Relaxed structures: Cd0.25Mg0.75S0.375Se0.3125Te0.3125/In0.1875Al0.8125As0.375Sb0.625 on GaSb(110)

Each layer is strained to the substrate's lattice, and an alloy is one quasirandom cell.

Bulk Cd0.25Mg0.75S0.375Se0.3125Te0.3125, strained in its (110) plane (4 Cd, 12 Mg, 6 S, 5 Se and 5 Te atoms), relaxed in r2SCAN+rVV10:
32
Lattice="8.6394 0 0 0 12.218 0 0 0 8.4165" pbc="T T T"
Mg 4.38 11.959 0.946
Mg 8.528 11.962 0.945
Se 2.116 4.733 1.045
Te 6.513 4.694 1.012
Se 2.142 10.581 1.041
S 6.455 10.558 1.047
Mg 0.114 6.314 1.112
Cd 4.235 6.317 1.06
Mg 2.135 3.141 3.017
Mg 6.494 9.03 2.997
Te 4.333 1.518 3.075
Te 8.62 1.454 3.139
S 0.005 7.718 3.153
S 4.316 7.81 3.164
Mg 2.145 9.095 3.223
Mg 6.496 3.223 3.343
Mg 8.462 6.297 5.211
Te 2.128 4.722 5.265
S 6.534 4.704 5.309
Cd 4.458 6.287 5.27
S 2.132 10.522 5.272
Te 6.537 10.564 5.281
Cd 4.185 12.083 5.307
Mg 0.228 12.074 5.371
Mg 6.507 3.026 7.191
Mg 2.193 9.129 7.305
Se 8.597 1.431 7.386
Se 4.386 1.475 7.424
Se 0 7.718 7.375
S 4.29 7.794 7.37
Cd 2.164 2.956 7.46
Mg 6.407 9.032 7.545

A superlattice of the two layers (26 Al, 12 As, 8 Cd, 6 In, 24 Mg, 12 S, 20 Sb, 10 Se and 10 Te atoms), relaxed in r2SCAN:
128
Lattice="8.6394 0 0 0 12.218 0 0 0 33.82" pbc="T T T"
Se 2.093 4.511 0.938
Mg 8.564 12.008 0.863
Cd 4.228 6.222 1.029
Se 2.106 10.53 1.036
S 6.534 10.508 0.954
Mg 4.395 11.839 0.986
Te 6.525 4.527 1.077
Mg 0.123 6.18 1.15
Mg 6.496 8.849 2.883
Mg 2.159 2.971 2.971
Te 4.344 1.347 3.161
Te 8.632 1.318 3.175
S 0.006 7.561 3.187
S 4.312 7.661 3.199
Mg 2.14 8.943 3.21
Mg 6.498 3.052 3.414
Te 2.13 4.575 5.205
Mg 8.456 6.136 5.243
Te 6.533 10.374 5.2
S 6.528 4.554 5.349
Cd 4.454 6.156 5.307
S 2.118 10.355 5.274
Mg 0.205 11.899 5.379
Cd 4.186 11.901 5.382
Mg 6.503 2.86 7.213
Mg 2.204 8.972 7.317
Se 8.588 1.261 7.396
Cd 2.151 2.803 7.402
Se 0.01 7.564 7.396
S 4.307 7.657 7.402
Se 4.385 1.324 7.471
Mg 6.429 8.899 7.508
Se 2.106 4.563 9.419
S 6.476 10.429 9.424
Mg 4.403 11.827 9.417
Mg 8.554 11.831 9.407
Te 6.521 4.523 9.45
Cd 4.235 6.145 9.489
Mg 0.112 6.162 9.547
Se 2.16 10.45 9.453
Mg 2.139 2.963 11.384
Mg 6.49 8.889 11.354
Te 4.338 1.34 11.587
S 0 7.592 11.566
S 4.31 7.689 11.557
Mg 2.141 8.975 11.622
Te 8.635 1.263 11.652
Mg 6.51 3.045 11.775
Te 2.108 4.625 13.556
Cd 4.449 6.138 13.634
Mg 8.453 6.166 13.622
S 6.536 4.596 13.675
S 2.126 10.33 13.712
Te 6.533 10.348 13.677
Cd 4.192 11.888 13.837
Mg 0.209 11.876 13.92
Mg 6.505 3.037 15.64
Se 8.602 1.43 15.826
Se 4.366 1.462 15.844
Mg 2.23 8.991 15.787
Cd 2.152 3.002 15.859
Se 0.007 7.535 15.881
S 4.307 7.517 15.867
Mg 6.401 8.871 15.984
Al 4.318 6.235 17.828
Sb 6.483 10.93 17.839
Sb 6.498 4.699 17.875
Sb 2.144 10.866 17.882
Al 0.001 0.2 17.978
Al 4.31 0.206 17.975
Sb 2.151 4.711 17.998
Al 0.007 6.263 18.008
As 4.318 1.72 19.915
Sb 4.232 7.882 19.91
As 8.635 1.61 20.031
Al 2.133 3.002 20.028
Al 6.503 3.026 19.966
As 0.098 7.777 19.992
Al 2.02 9.377 20.093
In 6.607 9.368 20.132
In 4.298 0.08 22.028
Al 0.022 6.308 21.991
Al 0.008 0.17 22.144
Sb 2.028 4.584 22.14
Sb 6.618 4.607 22.086
In 4.312 6.156 22.088
As 2.016 10.849 22.111
As 6.607 10.941 22.239
As 0.007 1.62 24.243
Sb 8.637 7.826 24.215
Sb 4.32 7.932 24.249
Al 2.118 9.451 24.17
Al 6.517 9.456 24.205
Sb 4.31 1.743 24.296
Al 2.001 3.107 24.306
Al 6.637 3.117 24.272
Al 4.307 6.252 26.332
Al 0.008 0.313 26.374
Sb 2.118 4.7 26.43
Sb 6.523 4.721 26.415
Sb 2.11 10.905 26.429
Sb 6.508 10.98 26.384
Al 4.294 0.225 26.471
Al 0.017 6.344 26.469
As 4.314 1.725 28.421
As 8.636 1.625 28.492
Al 2.13 3.014 28.512
Al 6.503 3.019 28.49
As 0.094 7.739 28.519
Sb 4.222 7.824 28.465
Al 2.011 9.327 28.61
In 6.597 9.316 28.641
In 4.289 0.095 30.51
Al 0.021 6.285 30.515
Al 0.008 0.18 30.575
Sb 6.614 4.577 30.641
As 2.012 10.857 30.595
Sb 2.031 4.552 30.674
In 4.311 6.134 30.664
As 6.602 10.947 30.736
Al 2.085 9.412 32.626
As 0.017 1.501 32.702
Al 6.621 2.931 32.725
Sb 8.633 7.803 32.702
Sb 4.312 7.996 32.74
Al 6.542 9.432 32.694
Al 2.014 2.994 32.802
Sb 4.302 1.595 32.859
